Relaxed surfaces of Zr2AlGe (Amm2)

Miller indices refer to the conventional cell with roughly a = 3.9 Å, b = 3.9 Å, c = 10.2 Å. A slab's termination, or an adsorbate's site, needn't be the most stable one. Unless it was free, the lattice is the bulk crystal's, which may come from another functional.

A (001) slab (3 Al, 3 Ge and 6 Zr atoms), relaxed in r2SCAN with the first 4 atoms held:
12
Lattice="3.8669 0 0 0 3.8737 0 0 0 28.2326" pbc="T T F"
Zr 1.933 1.937 12.629
Al 0 0 13.278
Ge 0 1.937 14.933
Zr 1.933 0 15.604
Zr 0 1.937 7.728
Al 1.933 0 8.054
Ge 1.933 1.937 9.837
Zr 0 0 10.439
Zr 0 1.937 17.803
Al 1.933 0 18.379
Ge 1.933 1.937 20.205
Zr 0 0 20.514

A (111) slab (6 Al, 6 Ge and 12 Zr atoms), relaxed in r2SCAN with the first 8 atoms held:
24
Lattice="5.4735 0 0 -1.366 5.3079 0 0 0 29.1167" pbc="T T F"
Ge 4.093 3.986 12.788
Zr 1.356 4.634 12.961
Zr -0.014 1.406 13.516
Al 2.722 2.034 13.684
Ge 1.352 3.28 15.433
Zr 4.088 3.928 15.606
Zr 2.718 0.701 16.161
Al -0.019 1.329 16.328
Ge 0.006 0.131 7.443
Zr 2.667 0.687 7.815
Al 2.675 3.481 8.149
Zr -0.077 2.799 8.297
Ge 1.367 4.651 10.162
Zr 5.457 0.022 10.294
Zr 2.737 2.118 10.815
Al -0.009 2.728 11.07
Ge 4.076 2.592 18.057
Zr 1.332 3.261 18.272
Zr 4.057 5.297 18.837
Al 2.664 0.692 18.946
Zr 4.078 2.565 20.806
Ge 1.349 1.844 20.902
Zr 1.275 4.59 21.309
Al 3.932 5.271 21.739

A (110) slab (8 Al, 8 Ge and 16 Zr atoms), relaxed in r2SCAN:
32
Lattice="5.4735 0 0 0 10.257 0 0 0 24.5785" pbc="T T F"
Al 1.289 0.77 7.381
Ge 4.058 4.326 7.462
Zr 4.106 1.583 7.673
Zr 1.429 3.561 7.681
Al 0.089 5.996 8.571
Ge 2.791 9.415 8.684
Zr 0.039 8.823 8.946
Zr 2.837 6.584 8.969
Zr 1.342 1.488 10.195
Zr 4.106 3.648 10.238
Al 4.058 0.809 10.332
Ge 1.353 4.337 10.28
Zr 5.435 6.616 11.474
Zr 2.731 8.732 11.563
Ge 0.004 9.42 11.619
Al 2.707 5.949 11.669
Al 1.41 0.821 12.909
Zr 1.386 3.604 13.016
Ge 4.113 4.291 12.96
Zr 4.155 1.487 13.105
Al 0.059 5.938 14.247
Zr 0.011 8.776 14.34
Ge 2.764 9.466 14.299
Zr 2.775 6.617 14.383
Zr 1.28 1.455 15.61
Zr 4.078 3.694 15.632
Ge 1.326 4.287 15.894
Al 4.028 0.867 16.007
Zr 0.011 6.711 16.906
Zr 2.688 8.69 16.897
Ge 0.059 9.454 17.117
Al 2.828 5.899 17.198

A (100) slab (4 Al, 4 Ge and 8 Zr atoms), relaxed in r2SCAN with the first 8 atoms held:
16
Lattice="3.8669 0 0 1.9335 5.1285 0 0 0 28.558" pbc="T T F"
Zr 3.867 1.493 11.374
Al 3.867 4.296 11.374
Ge 1.933 0.822 13.311
Zr 1.933 3.646 13.311
Zr 3.867 1.493 15.247
Al 3.867 4.296 15.247
Ge 1.933 0.822 17.184
Zr 1.933 3.646 17.184
Al 3.867 4.522 7.321
Zr 3.867 1.561 7.658
Ge 1.933 0.831 9.449
Zr 1.933 3.674 9.375
Al 3.867 4.301 19.101
Zr 3.867 1.472 19.186
Zr 1.933 3.646 20.938
Ge 1.933 0.652 21.132
